Relaxed structures: R-3m Th3N4(0001) on P63/mmc MoSe2(0001)

3 cells of Th3N4(0001) on 4 of MoSe2(0001), with [1-100] along [11-20]; the film is strained by −1.3% and −1.3% in the plane and +1.3% along its normal. The learned potential PET-MAD placed the film on the substrate, for up to three pairs of terminations. DFT then relaxed up to 6 Å on each side of the interface, with the rest of the substrate held and the rest of the film rigid, and the same atoms of each slab alone.

The interface (16 Mo, 24 N, 32 Se and 18 Th atoms), relaxed in r2SCAN+rVV10:
90
Lattice="6.6199 0 0 -3.31 5.733 0 0 0 56" pbc="T T F"
Se 1.66 0.955 6.742
Se 4.97 0.955 6.742
Se 0.005 3.822 6.742
Se 3.315 3.822 6.742
Mo 0.003 1.91 8.397
Mo 3.313 1.91 8.397
Mo -1.652 4.777 8.397
Mo 1.658 4.777 8.397
Se 1.657 0.954 10.046
Se 4.967 0.954 10.046
Se 0.002 3.821 10.046
Se 3.312 3.821 10.046
Se 0 1.911 13.331
Se 3.31 1.911 13.331
Se -1.655 4.777 13.331
Se 1.655 4.777 13.331
Mo 1.655 0.956 14.99
Mo 4.965 0.956 14.99
Mo 0 3.822 14.99
Mo 3.31 3.822 14.99
Se 0 1.911 16.649
Se 3.31 1.911 16.649
Se -1.655 4.777 16.649
Se 1.655 4.777 16.649
Se 1.655 0.956 19.894
Se 4.965 0.956 19.894
Se 0 3.822 19.894
Se 3.31 3.822 19.894
Mo 0 1.911 21.553
Mo 3.31 1.911 21.553
Mo -1.655 4.777 21.553
Mo 1.655 4.777 21.553
Se 1.655 0.956 23.212
Se 4.965 0.956 23.212
Se 0 3.822 23.212
Se 3.31 3.822 23.212
Se 0.025 1.905 26.448
Se 3.322 1.904 26.448
Se -1.649 4.76 26.448
Se 1.66 4.782 26.448
Mo 1.675 0.937 28.104
Mo 4.983 0.962 28.104
Mo 0.012 3.816 28.105
Mo 3.307 3.814 28.104
Se 0.04 1.903 29.759
Se 3.323 1.904 29.768
Se -1.658 4.747 29.759
Se 1.654 4.796 29.76
N 5.533 1.875 32.773
N 2.241 3.777 32.77
N -1.069 5.707 32.772
Th 1.128 1.876 33.317
Th -2.177 3.789 33.318
Th 1.133 5.693 33.317
N 3.338 1.877 35.157
N 0.029 3.788 35.152
N -3.281 5.698 35.15
Th -1.076 1.876 36.354
Th 2.235 3.786 36.355
Th -1.075 5.699 36.355
N 1.134 1.876 37.571
N -2.176 3.787 37.571
N 1.134 5.698 37.571
Th 3.341 1.875 39.431
Th 0.031 3.786 39.431
Th -3.279 5.697 39.431
N -1.074 1.875 40.032
N 2.236 3.786 40.032
N -1.074 5.697 40.032
N 3.339 1.873 41.904
N 0.029 3.784 41.904
N -3.281 5.695 41.904
Th -1.074 1.874 42.506
Th 2.236 3.785 42.506
Th -1.074 5.696 42.506
N 1.135 1.874 44.364
N -2.175 3.785 44.364
N 1.135 5.696 44.364
Th 3.326 1.864 45.577
Th 0.016 3.775 45.577
Th 3.326 5.686 45.577
N -1.064 1.876 46.801
N 2.246 3.788 46.801
N -1.064 5.699 46.801
Th 1.126 1.859 48.632
Th 4.436 3.771 48.632
Th 1.126 5.681 48.632
N 3.33 1.862 49.243
N 0.02 3.773 49.243
N 3.33 5.684 49.243

The strained slab of R-3m Th3N4(0001) alone (24 N and 18 Th atoms), relaxed in r2SCAN+rVV10:
42
Lattice="6.6199 0 0 -3.31 5.733 0 0 0 30.24" pbc="T T F"
N -1.063 1.868 6.888
N 2.247 3.779 6.888
N -1.063 5.689 6.889
Th 1.145 1.868 7.46
Th -2.165 3.779 7.46
Th 1.145 5.69 7.46
N 3.351 1.866 9.304
N 0.041 3.777 9.304
N -3.269 5.688 9.304
Th -1.059 1.866 10.509
Th 2.251 3.777 10.509
Th -1.059 5.688 10.509
N 1.147 1.866 11.725
N -2.163 3.777 11.725
N 1.147 5.688 11.725
Th 3.354 1.865 13.585
Th 0.044 3.776 13.585
Th -3.266 5.687 13.585
N -1.061 1.865 14.186
N 2.249 3.776 14.186
N -1.061 5.687 14.186
N 3.352 1.863 16.058
N 0.042 3.774 16.058
N -3.268 5.685 16.058
Th -1.061 1.864 16.66
Th 2.249 3.775 16.66
Th -1.061 5.686 16.66
N 1.148 1.864 18.518
N -2.162 3.775 18.518
N 1.148 5.686 18.518
Th 3.339 1.854 19.731
Th 0.029 3.765 19.731
Th 3.339 5.676 19.731
N -1.052 1.866 20.955
N 2.258 3.777 20.955
N -1.052 5.689 20.955
Th 1.139 1.849 22.786
Th -2.171 3.76 22.786
Th 1.139 5.671 22.786
N 3.343 1.852 23.397
N 0.033 3.763 23.397
N 3.343 5.674 23.397
